Relaxed structures: amorphous SiO2/HfO2 with an oxide layer of 50% Ag and 50% La

Each slab has the added oxide between SiO2 below and HfO2 above. Learned potentials melted, quenched and relaxed it. DFT then relaxed only its middle, for up to 12 steps.

A slab (Ag4Hf24La4O104Si24), relaxed in r2SCAN:
160
Lattice="10.5 0 0 0 10.5 0 0 0 29" pbc="T T F"
O 8.869 8.301 5.204
O 10.175 5.834 5.325
O 0.759 0.532 5.462
O 0.396 3.266 5.507
O 6.502 7.397 5.451
O 6.655 10.052 5.454
O 6.299 2.237 5.59
O 8.28 4 5.606
O 0.887 8.255 5.766
Si 7.415 8.677 5.848
Si 10.03 7.358 5.892
Si 9.808 4.388 6
O 5.803 4.938 6.003
Si 6.811 3.659 6.197
Si 0.844 1.93 6.312
Si 6.358 0.833 6.435
Si 0.954 9.727 6.447
Si 6.037 6.415 6.646
O 2.39 1.992 6.875
O 2.43 9.941 7.115
O 4.859 0.7 7.151
O 7.738 0.859 7.334
O 4.779 7.23 7.288
O 10.222 1.77 7.512
O 9.678 7.114 7.455
O 7.6 8.695 7.491
O 10.159 9.803 7.469
Si 3.263 0.778 7.586
O 9.866 4.404 7.615
O 6.827 3.411 7.794
O 7.197 6.24 7.805
Si 9.21 0.554 7.981
Si 8.287 7.394 8.223
O 2.878 5.903 8.356
O 4.265 3.652 8.613
Si 3.914 7.117 8.631
Si 5.842 3.483 9.025
O 1.513 3.873 9.138
Si 10.38 4.214 9.145
O 3.305 0.919 9.221
Si 2.983 4.514 9.255
O 9.029 0.354 9.539
O 8.31 7.47 9.812
O 6.219 2.187 9.915
O 6.111 4.813 9.9
O 10.19 5.673 9.944
O 4.272 7.762 9.943
O 9.543 3.208 10.043
Ag 0.197 1.043 10.529
Si 3.334 0.782 10.838
O 3.308 4.851 10.847
Si 9.04 6.418 10.785
O 3.322 9.724 11.237
O 2.061 1.542 11.505
Si 6.104 1.998 11.505
Si 6.433 4.961 11.459
O 7.967 5.454 11.582
O 4.6 1.42 11.685
O 9.622 7.245 11.998
O 0.945 9.12 11.995
Ag 9.788 3.692 12.084
Si 3.747 5.811 12.104
O 5.379 6.014 12.085
O 2.843 7.153 12.11
O 7.195 1.054 12.234
O 6.272 3.493 12.195
Si 2.54 8.742 12.223
Si 10.126 8.534 12.763
O 8.929 9.628 12.988
Si 8.208 0.543 13.386
La 1.277 2.01 13.557
O 3.57 5.09 13.585
O 9.408 1.561 13.831
O 2.881 9.137 13.767
O 0.429 4.211 13.906
O 0.166 7.938 14.15
O 7.361 0.408 14.822
O 1.067 0.32 15.157
Hf 1.577 8.842 15.208
Ag 6.35 2.281 15.38
Hf 3.817 5.557 15.485
Hf 0.56 5.142 15.566
Ag 7.18 5.89 15.617
O 2.067 6.581 15.557
O 5.162 6.986 15.687
La 9.507 0.811 16.233
O 9.484 6.332 16.227
O 5.373 3.994 16.294
O 2.317 4.092 16.264
O 10.005 3.537 16.548
O 10.195 8.967 16.481
O 2.983 8.87 16.698
La 5.655 9.056 16.67
Si 9.315 7.753 17.021
O 7.702 7.913 17.178
O 7.525 0.114 17.713
O 0.864 0.35 18.046
O 3.973 5.549 17.988
O 4.168 0.173 18.14
O 0.709 5.474 18.051
O 7.598 4.814 18.191
Hf 5.667 4.117 18.273
Hf 2.349 4.208 18.254
Hf 9.521 4.096 18.352
Hf 2.444 9.687 18.352
O 9.769 7.641 18.644
O 9.109 2.214 18.905
O 3.846 3.056 18.888
O 5.358 7.94 18.885
O 6.208 2.38 19.16
O 0.912 3.134 19.166
Hf 7.62 0.884 19.449
La 7.499 6.968 19.428
O 2.296 7.955 19.454
Hf 0.42 1.296 19.706
Hf 4.421 1.32 19.703
Hf 0.652 6.626 19.698
Hf 4.056 6.718 19.657
O 2.355 5.402 20.138
O 5.661 5.407 20.064
O 9.372 0.035 20.225
O 2.411 0.416 20.158
O 9.527 5.389 20.154
O 5.916 0.041 20.251
O 0.623 1.347 21.822
O 4.127 1.342 21.821
O 7.631 1.346 21.826
O 0.627 6.597 21.834
O 4.129 6.592 21.831
O 7.634 6.595 21.83
O 0.63 4.07 22.03
O 4.126 4.066 22.02
O 7.632 4.069 22.025
O 0.631 9.317 22.022
O 4.132 9.315 22.016
O 7.635 9.318 22.019
Hf 2.38 5.184 22.317
Hf 5.879 5.183 22.311
Hf 9.381 5.186 22.318
Hf 2.381 10.432 22.302
Hf 5.883 10.433 22.305
Hf 9.382 10.436 22.308
Hf 0.628 2.595 23.412
Hf 4.127 2.595 23.407
Hf 7.629 2.597 23.412
Hf 4.133 7.849 23.412
Hf 7.634 7.849 23.412
Hf 0.632 7.851 23.417
O 2.377 1.301 23.773
O 5.878 1.302 23.778
O 9.379 1.304 23.782
O 2.381 3.743 23.845
O 5.876 3.743 23.835
O 9.378 3.746 23.844
O 2.381 6.556 23.788
O 5.884 6.553 23.782
O 9.381 6.556 23.792
O 2.384 8.998 23.835
O 5.882 8.995 23.833
O 9.383 9 23.84

A slab (Ag4Hf24La4O104Si24), relaxed in r2SCAN:
160
Lattice="10.5 0 0 0 10.5 0 0 0 29" pbc="T T F"
O 4.819 0.511 5.332
O 2.461 5.691 5.496
O 5.513 8.206 5.484
O 7.657 6.452 5.638
O 1.726 8.403 5.599
O 7.354 10.024 5.6
O 10.147 10.12 5.573
O 2.208 0.648 5.66
O 3.628 3.132 5.687
O 5.112 5.533 5.673
O 10.402 6.494 5.866
Si 5.764 9.775 5.928
Si 3.611 1.467 6.009
Si 3.704 4.766 6.099
Si 6.106 6.777 6.076
Si 1.471 6.856 6.134
Si 1.202 9.896 6.079
Si 8.765 9.824 6.417
Si 8.962 6.721 6.608
O 8.879 8.307 7.013
O 5.441 9.821 7.535
O 8.666 0.412 7.607
O 3.866 1.414 7.609
O 3.632 4.993 7.72
O 1.766 6.825 7.743
O 6.324 6.992 7.682
O 1.096 9.805 7.683
O 8.414 3.063 7.755
O 8.94 5.704 7.888
Si 5.03 0.634 8.426
Si 7.987 1.631 8.404
O 6.371 1.542 8.476
Si 3.048 6.274 8.564
Si 8.961 4.293 8.684
O 4.09 7.516 8.763
O 0.611 1.407 9.025
O 0.04 3.918 9.045
Si 5.641 7.187 9.094
Si 1 10.354 9.178
Si 0.836 2.784 9.835
O 2.435 3.041 9.898
O 7.798 4.318 9.894
O 6.499 8.285 9.871
O 10.468 9.355 9.912
O 4.722 0.232 9.958
O 8.578 1.567 9.955
O 2.568 5.807 10
O 5.665 5.854 9.998
O 2.261 10.353 10.185
O 5.102 3.433 10.594
Si 6.361 4.564 10.676
Si 3.546 0.203 11.075
Si 3.55 3.195 11.064
O 8.558 6.9 11.108
Si 7.435 8.129 11.171
O 0.095 2.758 11.273
O 8.267 9.5 11.252
Si 9.291 1.768 11.431
Si 9.872 9.495 11.405
O 0.578 5.794 11.632
Si 2.203 5.774 11.558
O 3.579 1.702 11.795
O 10.149 0.454 11.996
O 2.981 4.39 12.051
Si 9.815 6.681 12.157
O 3.668 9.6 12.248
O 6.528 4.731 12.265
O 2.769 7.092 12.278
O 10.365 8.258 12.362
O 8.23 2.212 12.513
O 6.566 8.068 12.498
Si 3.252 8.327 13.21
La 6.36 2.658 13.61
O 9.338 6.17 13.588
Ag 6.982 9.76 13.881
La 6.486 6.392 14.055
O 4.461 7.833 14.158
O 2.212 8.746 14.41
O 1.553 5.591 14.942
O 7.28 4.278 15.038
Ag 9.869 4.298 15.008
O 7.322 1.05 15.109
Ag 1.493 0.508 15.264
La 0.027 7.549 15.261
O 8.077 7.825 15.272
O 4.712 5.063 15.373
O 9.946 9.935 15.637
O 4.769 10.289 15.577
O 5.15 2.577 15.888
Hf 3.803 8.606 16.04
Hf 2.895 5.049 16.155
Hf 8.962 0.914 16.254
O 10.356 2.399 16.297
O 5.518 7.497 16.495
Hf 6.124 4.218 16.631
Hf 5.679 0.932 16.844
Hf 7.307 7.996 16.99
O 2.237 9.68 17.014
O 3.064 6.807 17.061
O 2.368 3.274 17.193
O 10.108 5.982 17.173
O 7.43 10.114 17.3
O 7.197 2.551 17.359
O 7.356 5.95 17.463
O 4.549 9.135 18.12
Hf 0.65 2.683 18.154
O 4.662 4.534 18.243
O 9.085 8.095 18.305
O 9.517 1.108 18.424
O 4.331 1.31 18.371
Ag 1.109 6.833 18.402
Hf 8.876 5.914 18.731
O 9.718 3.921 18.771
Hf 2.936 10.047 18.783
Hf 3.497 3.09 18.975
La 4.585 6.965 19.004
Hf 8.101 2.727 19.108
Hf 8.356 9.805 19.122
O 1.85 1.359 19.312
O 1.879 4.215 19.475
O 7.332 4.532 19.548
O 2.279 8.239 19.531
O 6.925 8.267 19.496
O 7.175 0.982 19.603
O 3.256 2.84 21.134
O 3.251 6.338 21.133
O 3.257 9.853 21.135
O 8.508 2.84 21.152
O 8.504 6.343 21.151
O 8.512 9.85 21.152
O 0.726 2.84 21.338
O 5.983 2.842 21.344
O 0.723 6.339 21.334
O 5.978 6.344 21.337
O 0.729 9.842 21.339
O 5.984 9.845 21.343
Hf 1.844 1.092 21.62
Hf 7.098 1.093 21.637
Hf 1.84 4.59 21.617
Hf 7.094 4.593 21.634
Hf 1.838 8.091 21.616
Hf 7.093 8.093 21.634
Hf 4.503 2.841 22.724
Hf 9.76 2.837 22.734
Hf 4.502 6.341 22.722
Hf 9.758 6.338 22.733
Hf 4.506 9.845 22.723
Hf 9.763 9.84 22.735
O 3.212 1.097 23.095
O 8.467 1.092 23.113
O 3.209 4.593 23.091
O 8.462 4.591 23.108
O 0.406 8.086 23.15
O 3.209 8.094 23.085
O 8.463 8.092 23.108
O 0.41 1.089 23.155
O 5.652 1.092 23.157
O 0.405 4.589 23.152
O 5.649 4.595 23.152
O 5.648 8.092 23.153

A slab (Ag4Hf24La4O104Si24), relaxed in r2SCAN:
160
Lattice="10.5 0 0 0 10.5 0 0 0 29" pbc="T T F"
O 3.666 2.724 5.341
O 3.032 5.545 5.265
O 1.016 7.548 5.299
O 10.329 9.98 5.49
O 8.821 7.913 5.566
O 4.324 0.111 5.726
O 6.169 8.656 5.69
O 1.853 0.997 5.872
O 6.963 6.157 5.929
Si 2.386 6.914 5.947
O 3.54 8.05 5.927
O 9.912 2.078 5.986
Si 3.625 4.202 6.031
Si 10.304 8.427 5.968
Si 3.38 1.358 6.193
Si 7.364 7.682 6.233
Si 0.332 0.782 6.308
Si 4.714 9.126 6.271
O 7.902 3.769 6.418
O 5.187 4.408 6.398
O 10.488 4.592 6.71
Si 6.7 4.818 6.775
Si 9.413 3.357 6.853
O 2.556 3.998 7.254
O 1.871 6.428 7.43
O 10.494 8.426 7.598
Si 1.29 4.928 7.666
O 3.558 1.579 7.8
O 7.48 7.823 7.833
O 0.295 0.471 7.912
O 4.841 9.188 7.872
O 9.469 2.91 8.414
O 6.757 5.049 8.387
Si 10.331 9.633 8.687
O 4.723 3.605 9.014
O 8.736 9.877 8.959
Si 4.181 2.092 9.181
O 0.852 4.531 9.173
Si 7.703 8.648 9.17
Si 4.991 9.819 9.377
O 5.277 0.922 9.458
Si 6.053 4.322 9.636
Si 10.343 3.364 9.688
O 6.34 9.097 9.892
O 0.516 9.012 10.046
O 8.422 7.624 10.196
O 0.617 2.075 10.26
O 6.963 3.154 10.311
O 3.717 9.527 10.334
O 3.189 2.288 10.408
O 5.889 5.475 10.787
O 9.413 3.896 10.927
O 1.224 6.398 11.162
Si 1.868 2.05 11.295
Si 0.837 7.943 11.281
Si 8.026 3.246 11.531
Si 8.449 8.054 11.736
O 2.085 0.578 11.897
Ag 3.393 6.236 11.944
Si 3.099 9.799 11.854
O 2.046 8.593 12.142
O 8.092 9.581 12.09
O 8.314 1.813 12.188
Si 6.511 5.676 12.313
O 9.977 7.83 12.287
O 1.639 3.16 12.443
O 7.46 7.023 12.512
O 7.479 4.373 12.575
O 4.215 9.841 12.965
Si 8.296 0.438 13.081
La 0.576 5.19 13.319
O 5.272 5.851 13.28
O 9.661 0.082 13.863
O 7.086 0.339 14.11
Ag 2.484 2.192 14.174
O 2.239 6.219 14.17
O 9.163 6.027 14.836
La 8.679 8.463 14.826
La 5.05 10.269 15.05
Ag 1.611 8.043 15.175
La 4.308 6.049 15.407
Ag 0.273 0.968 15.497
O 3.482 4.06 15.632
O 10.113 3.752 15.745
O 3.432 1.234 15.813
Si 8.882 4.825 15.879
O 7.372 4.254 15.966
O 3.781 8.415 16.147
O 6.802 8.661 16.082
O 10.354 8.658 16.249
Hf 3.232 2.775 17.041
O 1.274 1.862 17.33
O 9.123 5.24 17.511
O 5.241 2.485 17.58
O 5.342 5.227 17.59
O 5.189 10.324 17.734
O 1.77 4.426 17.823
O 8.676 10.324 17.836
O 8.577 2.639 17.88
Hf 10.493 3.382 17.852
Hf 6.769 3.703 17.855
Hf 6.926 9.137 18.008
O 1.702 9.679 18.05
Hf 3.62 8.896 18.058
Hf 10.246 8.901 18.197
O 3.152 7.031 18.647
O 8.375 7.823 18.567
O 5.476 7.957 18.8
O 3.269 2.046 19.114
O 0.27 7.156 19.078
Hf 1.634 0.842 19.286
Hf 5.131 1.155 19.315
Hf 1.769 5.73 19.305
Hf 5.033 6.093 19.297
Hf 8.923 6.091 19.323
Hf 8.587 1.191 19.366
O 10.485 2.081 19.489
O 6.81 2.306 19.565
O 7.021 5.123 19.597
O 10.421 4.712 19.768
O 3.524 10.118 19.827
O 6.93 10.256 19.803
O 3.52 4.853 19.904
O 10.387 10.1 19.857
O 1.707 0.804 21.464
O 5.214 0.806 21.459
O 8.717 0.8 21.468
O 1.703 6.052 21.464
O 5.212 6.051 21.46
O 8.709 6.05 21.464
O 5.215 8.781 21.644
O 1.707 3.527 21.653
O 5.21 3.53 21.653
O 8.708 3.523 21.653
O 1.711 8.779 21.656
O 8.717 8.776 21.655
Hf 3.458 4.647 21.946
Hf 6.961 4.648 21.947
Hf 10.456 4.646 21.946
Hf 3.464 9.899 21.942
Hf 6.968 9.899 21.942
Hf 10.464 9.899 21.953
Hf 1.709 2.063 23.045
Hf 5.211 2.064 23.043
Hf 8.71 2.062 23.049
Hf 1.708 7.313 23.045
Hf 5.211 7.316 23.037
Hf 8.71 7.311 23.046
O 3.466 0.775 23.41
O 6.962 0.775 23.412
O 10.465 0.774 23.425
O 3.459 6.027 23.41
O 6.961 6.025 23.416
O 10.458 6.022 23.416
O 3.459 3.215 23.473
O 6.959 3.216 23.477
O 10.458 3.214 23.474
O 3.465 8.466 23.467
O 6.959 8.467 23.468
O 10.461 8.464 23.481

A slab (Ag4Hf24La4O104Si24), relaxed in r2SCAN:
160
Lattice="10.5 0 0 0 10.5 0 0 0 29" pbc="T T F"
O 9.397 2.346 5.164
O 0.727 4.237 5.198
O 8.346 4.826 5.171
O 1.41 1.772 5.634
Si 9.644 3.925 5.566
O 10.32 10.194 5.655
O 3.377 3.662 5.842
O 6.551 6.678 5.778
Si 10.37 1.303 5.95
Si 1.814 3.294 6.044
O 2.364 9.515 6.159
Si 7.235 5.285 6.288
O 6.019 4.172 6.433
O 4.699 8.564 6.383
Si 0.819 9.331 6.61
O 4.219 6.012 6.703
Si 4.443 4.417 6.825
Si 5.361 7.169 6.77
O 0.429 7.787 6.938
O 9.6 4.135 7.153
Si 3.451 9.07 7.287
O 9.992 1.498 7.532
O 1.483 3.366 7.642
O 7.773 5.666 7.797
O 2.749 7.837 8.125
O 0.869 9.965 8.11
Si 0.24 4.218 8.272
Si 1.226 7.245 8.287
O 5.928 7.349 8.298
O 4.053 10.207 8.29
O 4.112 3.984 8.35
O 0.948 5.666 8.383
Si 10.428 0.563 8.785
O 6.677 10.012 8.833
Si 7.296 6.737 8.944
O 8.347 8.001 9.03
Si 5.255 0.086 9.304
O 5.452 1.706 9.441
O 9.123 10.489 9.451
O 10.143 3.621 9.645
Si 7.95 9.438 9.646
Si 3.618 4.185 9.891
O 0.948 7.57 9.855
O 0.776 1.264 9.957
O 7.54 3.46 10.085
O 2.944 5.628 10.255
Si 6.064 2.828 10.439
O 2.738 2.914 10.383
O 7.12 6.214 10.438
O 5.052 4.081 10.679
O 4.916 9.839 10.699
Si 9.025 3.428 10.792
Si 2.028 6.861 10.866
Si 1.862 1.707 11.079
O 7.686 9.44 11.236
O 2.965 8.095 11.306
O 2.684 0.331 11.439
Si 3.62 9.54 11.61
O 8.846 2.153 11.806
O 9.388 4.666 11.794
O 6.189 2.155 11.889
O 1.164 6.204 12.054
O 1.28 2.232 12.472
La 7.095 5.755 12.612
Si 7.521 2.054 12.806
Si 10.391 5.545 12.794
Si 7.742 9.589 12.829
O 4.161 9.333 13.139
O 4.926 6.607 13.238
O 9.265 6.601 13.26
O 7.383 0.563 13.408
O 6.669 8.436 13.353
O 9.13 9.221 13.511
O 7.501 3.303 13.824
Si 5.076 8.134 13.755
O 0.496 4.684 14.024
Ag 3.993 4.771 14.008
La 1.382 2.452 14.683
O 3.533 2.853 15.026
Hf 9.102 7.904 14.977
O 0.553 7.207 15.255
O 7.788 6.257 15.354
O 4.924 8.227 15.352
Hf 0.457 5.282 16.082
La 7.586 3.527 16.195
O 9.89 3.649 16.215
O 7.629 8.681 16.236
O 10.051 9.376 16.214
O 5.429 5.045 16.268
O 2.179 4.591 16.45
O 7.708 1.232 16.491
Hf 6.253 6.997 16.512
O 2.204 10.268 16.558
Hf 1.256 8.393 16.812
Hf 4.033 3.708 16.885
La 4.648 10.263 16.879
O 5.284 2.152 17.274
Hf 8.581 10.245 17.283
O 10.437 6.57 17.643
O 2.833 7.52 17.636
O 5.5 8.488 17.905
O 2.612 2.339 18.01
O 10.161 1.137 18.134
O 6.871 6.364 18.267
Hf 1.682 0.538 18.431
O 0.981 9.128 18.707
Ag 6.578 1.791 18.917
O 4.077 4.367 18.899
O 7.632 9.596 18.949
O 8.886 4.297 19.007
O 3.389 10.074 19.093
Hf 9.858 2.648 19.538
Hf 10.043 5.967 19.471
Hf 6.594 7.901 19.512
Hf 2.941 8.084 19.512
O 0.848 4.308 19.578
Ag 6.378 4.511 19.631
Hf 2.58 3.461 19.707
Ag 9.605 9.473 19.964
O 1.29 1.729 20.159
O 8.278 1.707 20.193
O 1.308 6.91 20.178
O 8.406 6.96 20.201
O 4.717 7.251 20.171
O 3.011 3.021 21.784
O 6.511 3.023 21.785
O 10.005 3.025 21.786
O 3.01 8.273 21.796
O 6.512 8.275 21.797
O 10.004 8.276 21.798
O 3.013 0.494 21.981
O 6.514 0.495 21.984
O 10.012 0.496 21.984
O 3.013 5.747 21.988
O 6.515 5.748 21.989
O 10.014 5.749 21.992
Hf 1.263 1.61 22.267
Hf 4.764 1.609 22.267
Hf 8.262 1.613 22.27
Hf 1.263 6.862 22.281
Hf 4.765 6.861 22.281
Hf 8.263 6.865 22.284
Hf 3.013 4.272 23.37
Hf 6.514 4.272 23.372
Hf 10.013 4.273 23.373
Hf 3.013 9.528 23.376
Hf 6.513 9.527 23.379
Hf 10.012 9.529 23.38
O 1.262 2.979 23.738
O 4.763 2.978 23.739
O 8.261 2.98 23.744
O 1.264 0.175 23.798
O 4.762 0.175 23.799
O 8.263 0.176 23.801
O 1.266 5.42 23.804
O 4.763 5.419 23.803
O 8.265 5.421 23.805
O 1.26 8.233 23.751
O 4.762 8.232 23.753
O 8.26 8.233 23.759

A slab (Ag4Hf24La4O104Si24), relaxed in r2SCAN:
160
Lattice="10.5 0 0 0 10.5 0 0 0 29" pbc="T T F"
O 9.19 0.723 5.202
O 6.332 1.3 5.181
O 3.861 0.31 5.345
O 1.359 10.039 5.428
O 3.289 8.157 5.608
O 3.444 5.372 5.761
Si 7.74 1.018 5.956
Si 4.929 1.329 6.035
Si 2.856 9.693 5.991
Si 10.483 0.13 6.073
O 4.402 2.863 6.115
Si 3.821 6.833 6.388
O 5.456 6.79 6.405
Si 3.469 4.04 6.711
O 7.414 4.981 6.674
O 7.447 10.14 6.738
O 1.947 3.514 6.76
O 8.003 7.577 6.771
O 0.426 1.409 6.943
O 7.867 2.301 6.942
O 9.841 3.925 6.909
O 9.927 9.384 6.947
Si 6.879 6.454 7.099
Si 0.567 2.962 7.335
Si 8.284 3.799 7.37
Si 8.409 9.022 7.376
O 5.157 0.792 7.569
O 3.045 9.826 7.621
O 3.082 6.84 7.866
O 3.98 4.497 8.216
O 5.314 8.679 8.389
Si 4.472 10.071 8.394
O 6.716 6.516 8.718
O 0.556 2.949 8.953
O 8.104 3.951 8.962
O 8.279 9.181 8.968
Si 3.292 5.758 9.067
Si 5.602 7.467 9.479
O 1.874 0.809 9.665
O 7.535 1.291 9.73
O 1.923 5.952 9.922
Si 1.647 2.374 10.048
Ag 8.97 5.914 9.962
O 4.461 6.441 9.956
O 4.124 10.241 9.957
O 2.883 3.338 10.149
Si 8.37 10.383 10.099
Si 7.822 2.857 10.202
O 1.9 8.651 10.271
O 9.85 0.378 10.513
Si 2.574 10.125 10.547
Si 1.415 7.199 10.884
O 6.088 8.059 10.879
O 6.746 3.738 11.024
O 10.32 7.046 11.137
O 9.032 2.721 11.253
Ag 4.239 2.652 11.498
O 7.88 9.75 11.517
O 0.966 2.266 11.561
Si 10.046 1.52 11.686
Si 6.553 8.989 12.087
O 2.595 10.476 12.1
O 2.147 7.048 12.331
O 5.524 10.158 12.519
Si 6.603 3.816 12.678
Ag 9.585 5.354 12.723
O 5.895 2.32 12.867
O 5.59 4.98 13.073
O 9.903 0.916 13.17
O 6.961 8.116 13.38
O 7.987 3.873 13.509
Si 5.83 0.85 13.594
Si 1.75 7.407 13.869
O 1.006 8.869 13.98
La 1.824 0.598 14.068
La 9.066 9.207 14.169
O 7.25 0.633 14.305
O 0.563 6.372 14.391
O 4.469 1.017 14.469
La 5.343 6.628 14.518
O 3.122 7.186 14.713
O 0.504 2.637 15.056
La 8.745 2.31 15.195
O 9.182 7.809 16.033
O 9.611 10.483 16.104
O 2.794 9.947 16.153
O 2.638 2.24 16.335
O 9.253 4.573 16.31
O 5.699 5.081 16.315
Hf 10.439 6.283 16.31
Hf 4.18 0.845 16.431
Si 1.286 3.108 16.389
Ag 3.528 5.08 16.428
O 5.857 10.216 16.546
O 1.45 4.724 16.584
O 0.914 7.894 17.272
Hf 9.76 9.259 17.623
O 4.906 2.333 17.708
O 0.368 2.711 17.75
O 7.722 2.731 17.781
O 4.415 7.864 17.77
Hf 2.509 8.923 17.88
Hf 5.933 4.089 17.999
O 7.782 8.515 18.059
Hf 9.206 4.173 18.245
Hf 5.91 9.261 18.194
O 9.739 6.065 18.422
O 1.111 10.255 18.505
O 3.943 10.425 18.478
O 9.263 0.401 18.942
O 4.426 4.989 18.947
O 7.45 5.121 18.899
Hf 0.654 1.475 19.384
Hf 8.148 7.049 19.445
O 6.243 0.26 19.508
Hf 4.427 1.566 19.52
Hf 7.772 1.55 19.495
Hf 4.305 6.821 19.539
O 2.53 2.251 19.813
O 2.73 7.999 19.818
O 9.523 2.833 19.933
O 6.078 7.777 19.901
O 6.06 2.828 19.974
O 9.551 8.233 19.984
O 0.839 1.55 21.598
O 4.335 1.551 21.6
O 7.838 1.551 21.599
O 0.84 6.801 21.602
O 4.337 6.801 21.603
O 7.835 6.802 21.603
O 0.836 4.072 21.791
O 4.337 4.073 21.796
O 7.838 4.073 21.794
O 0.837 9.322 21.793
O 4.34 9.325 21.792
O 7.836 9.322 21.797
Hf 2.586 2.955 22.084
Hf 6.087 2.956 22.084
Hf 9.587 2.955 22.083
Hf 2.588 8.205 22.086
Hf 6.086 8.204 22.089
Hf 9.587 8.205 22.088
Hf 0.838 0.29 23.18
Hf 4.338 0.29 23.181
Hf 7.838 0.288 23.182
Hf 0.837 5.538 23.181
Hf 4.336 5.539 23.184
Hf 7.837 5.539 23.182
O 2.586 1.579 23.556
O 6.088 1.573 23.551
O 9.587 1.575 23.552
O 2.584 4.387 23.61
O 6.088 4.384 23.613
O 9.588 4.385 23.611
O 2.587 6.829 23.559
O 6.084 6.824 23.559
O 9.587 6.826 23.556
O 2.588 9.639 23.609
O 6.086 9.633 23.618
O 9.588 9.635 23.614

A slab (Ag4Hf24La4O104Si24), relaxed in r2SCAN:
160
Lattice="10.5 0 0 0 10.5 0 0 0 29" pbc="T T F"
O 3.067 4.83 5.465
O 4.667 7.1 5.533
O 5.625 4.54 5.585
O 2.52 8.545 5.66
O 5.421 1.825 5.846
O 1.335 2.779 5.875
O 0.708 10.421 5.917
Si 4.436 5.567 5.979
O 0.04 7.7 5.995
O 4.965 9.688 5.978
O 9.241 5.176 6.105
O 7.597 3.036 6.344
Si 4.02 8.399 6.269
O 3.071 0.876 6.366
Si 5.995 3.208 6.45
Si 1.106 8.886 6.377
Si 1.522 1.25 6.48
Si 2.011 4.146 6.507
Si 4.64 0.647 6.611
Si 10.241 6.297 6.773
O 1.077 5.396 6.961
Si 8.636 4.002 7.075
O 4.352 5.691 7.6
O 9.753 3.099 7.816
O 2.792 3.655 7.86
O 3.855 8.33 7.899
O 1.115 1.322 8.025
O 5.402 3.393 7.974
O 1.316 8.785 8.004
O 5.012 0.699 8.196
O 7.817 4.798 8.231
O 9.558 6.74 8.192
Si 4.153 4.334 8.459
Si 10.461 2.067 8.834
Si 2.661 8.774 8.921
O 9.421 0.837 9.056
Si 8.626 5.834 9.161
O 7.078 10.246 9.484
Si 5.813 0.78 9.624
O 3.738 4.802 9.948
O 2.634 7.406 9.891
O 2.654 10.074 9.857
O 6.33 2.276 10.108
O 9.792 5.179 10.102
Si 8.569 10.479 10.099
O 0.317 2.74 10.244
O 7.653 6.615 10.153
O 5.134 6.889 10.381
Si 3.629 6.337 10.571
O 9.352 9.181 10.701
O 4.857 0.342 10.851
Si 9.954 3.885 11.025
Si 6.41 6.257 11.111
Si 3.314 0.054 11.281
O 8.308 0.92 11.369
Si 6.865 3.113 11.407
O 8.459 3.415 11.365
O 6.26 4.653 11.395
O 2.595 1.254 12.075
O 3.377 6.085 12.165
Si 10.001 8.893 12.196
O 0.713 7.889 12.273
O 3.296 9.248 12.255
O 0.291 4.132 12.374
O 6.528 7.115 12.483
O 6.569 2.272 12.791
O 8.903 7.92 13.044
O 9.97 10.306 13.045
Hf 8.138 0.825 13.247
La 1.044 2.158 13.54
Si 7.358 8.074 13.467
O 7.046 9.661 13.641
La 0.11 6.105 13.683
Si 3.768 6.121 13.744
Si 3.369 9.113 13.85
O 4.957 5.138 14.234
O 4.165 7.675 14.171
O 9.209 2.1 14.312
O 2.392 5.66 14.493
O 4.281 10.276 14.506
O 8.534 5.267 14.589
O 1.992 8.941 14.7
La 5.013 2.168 14.761
O 7.081 7.485 14.952
O 0.399 4.011 15.249
O 2.735 2.742 15.317
O 6.807 3.422 15.433
Hf 6.625 5.426 15.459
Hf 8.962 3.552 15.737
La 5.579 8.982 16.142
Hf 2.182 4.563 16.279
O 6.088 0.898 16.42
Ag 8.807 7.531 16.363
Ag 1.907 1.24 16.609
Hf 1.847 8.418 16.634
O 5.565 6.425 16.84
O 0.318 7.064 16.803
O 2.834 6.616 16.957
O 7.953 4.985 17.147
O 8.841 2.176 17.235
O 3.5 9.598 17.209
O 0.657 10.067 17.16
O 3.785 4.223 17.544
O 7.485 9.47 17.584
O 0.857 4.568 17.804
Hf 7.327 1.159 17.919
Hf 4.234 6.09 18.356
Hf 0.576 6.323 18.777
O 1.703 8.239 18.827
O 6.672 2.769 18.877
O 4.99 8.023 18.891
Hf 7.543 4.529 19.035
Hf 4.026 9.683 19.146
Hf 0.472 9.774 19.095
Ag 4.287 2.859 19.237
O 9.612 8.071 19.159
Ag 1.404 3.008 19.301
Hf 7.857 8.832 19.354
O 8.995 0.09 19.515
O 5.745 0.188 19.492
O 2.221 0.334 19.608
O 5.919 5.535 19.556
O 9.306 5.484 19.62
O 2.385 5.83 19.622
O 0.528 4.273 21.256
O 4.026 4.271 21.258
O 7.525 4.272 21.256
O 0.527 9.523 21.254
O 4.026 9.521 21.256
O 7.527 9.522 21.253
O 0.528 1.55 21.449
O 4.028 1.549 21.45
O 7.527 1.549 21.448
O 0.528 6.799 21.45
O 7.528 6.798 21.449
O 4.027 6.798 21.453
Hf 2.277 0.436 21.739
Hf 5.777 0.436 21.738
Hf 9.278 0.436 21.738
Hf 2.276 5.685 21.741
Hf 5.777 5.685 21.741
Hf 9.278 5.685 21.74
Hf 0.528 3.021 22.839
Hf 4.028 3.021 22.84
Hf 7.527 3.021 22.839
Hf 0.528 8.272 22.839
Hf 4.029 8.271 22.84
Hf 7.528 8.271 22.837
O 2.275 4.316 23.216
O 5.777 4.317 23.215
O 9.277 4.314 23.212
O 2.275 9.566 23.213
O 5.778 9.567 23.212
O 9.276 9.565 23.21
O 2.278 1.874 23.264
O 5.777 1.875 23.264
O 9.277 1.874 23.262
O 2.277 7.125 23.265
O 5.779 7.126 23.263
O 9.278 7.124 23.264
